Relaxed structures: In0.625Ga0.375As0.5625P0.4375/In0.3125Al0.6875As0.9375P0.0625 on InP(001)

Each layer is strained to the substrate's lattice, and an alloy is one quasirandom cell.

A superlattice of the two layers (Al15As34Ga9In24P14), relaxed in r2SCAN:
96
Lattice="8.3226 0 0 0 8.3226 0 0 0 34.3511" pbc="T T T"
In 4.254 8.316 0.738
In 8.248 0.029 0.783
In 8.283 4.121 0.897
In 4.215 4.155 0.886
As 2.093 0.078 2.218
P 6.246 0.008 2.334
P 2.081 4.067 2.32
P 6.254 4.156 2.441
Ga 6.277 2.039 3.642
Ga 2.042 2.08 3.639
Ga 6.29 6.289 3.645
In 2.042 6.231 3.693
P 8.314 1.995 4.938
As 4.165 2.002 4.966
As 4.288 6.323 5.062
P 8.198 6.33 5.058
Ga 8.28 0.038 6.339
Ga 4.196 0.03 6.427
In 8.242 4.124 6.4
In 4.241 4.133 6.49
As 2.057 8.316 7.696
As 6.26 0.1 7.817
As 2.057 4.181 7.889
P 6.267 4.066 7.999
In 2.08 2.031 9.342
Ga 6.25 2.091 9.295
In 6.278 6.243 9.348
In 2.033 6.304 9.388
As 4.287 2.057 10.777
As 8.202 2.064 10.759
As 4.168 6.263 10.904
P 8.305 6.252 10.877
In 8.285 4.161 12.324
In 8.236 8.316 12.339
In 4.258 0.04 12.45
In 4.198 4.118 12.402
P 2.048 4.051 13.791
As 2.037 0.114 13.852
P 6.274 4.172 13.895
P 6.301 8.315 13.983
Ga 6.321 2.115 15.178
Ga 1.984 2.155 15.219
In 2.012 6.18 15.21
Ga 6.31 6.211 15.217
As 4.175 2.103 16.432
P 8.286 2.196 16.575
As 4.261 6.232 16.556
P 8.213 6.13 16.657
In 4.206 0.047 18.032
In 8.269 0.02 17.986
Al 8.261 4.146 18.004
In 4.214 4.123 18.067
As 1.967 4.076 19.418
As 2.067 0.084 19.502
As 6.349 4.156 19.592
As 6.248 0.002 19.659
Al 2.056 2.099 20.874
In 2.094 6.22 20.938
Al 6.261 2.093 20.959
Al 6.216 6.228 20.982
As 0.03 2.081 22.293
As 4.129 2.094 22.254
P 4.246 6.233 22.363
As 8.23 6.242 22.401
Al 4.156 4.18 23.627
Al 4.155 8.308 23.63
Al 0.01 0.027 23.677
Al 0.009 4.135 23.676
As 6.243 0.101 24.976
As 6.233 4.058 24.957
As 2.091 4.171 25.028
As 2.079 8.313 25.046
Al 2.072 2.092 26.404
Al 6.251 2.092 26.408
Al 2.065 6.23 26.425
In 6.263 6.23 26.426
As 4.168 2.075 27.709
As 8.314 2.171 27.798
As 4.059 6.249 27.828
As 0.106 6.149 27.914
In 4.165 0.039 29.343
Al 0.006 4.132 29.325
In 4.158 4.124 29.323
In 8.322 0.026 29.35
As 1.987 4.047 30.784
As 6.335 4.172 30.804
As 2.089 0.102 30.907
As 6.236 8.303 30.942
Al 6.255 2.116 32.191
Al 2.071 2.11 32.275
In 2.12 6.202 32.287
Al 6.213 6.195 32.267
As 4.196 2.131 33.556
As 8.292 2.111 33.571
P 4.282 6.186 33.67
As 8.216 6.203 33.678
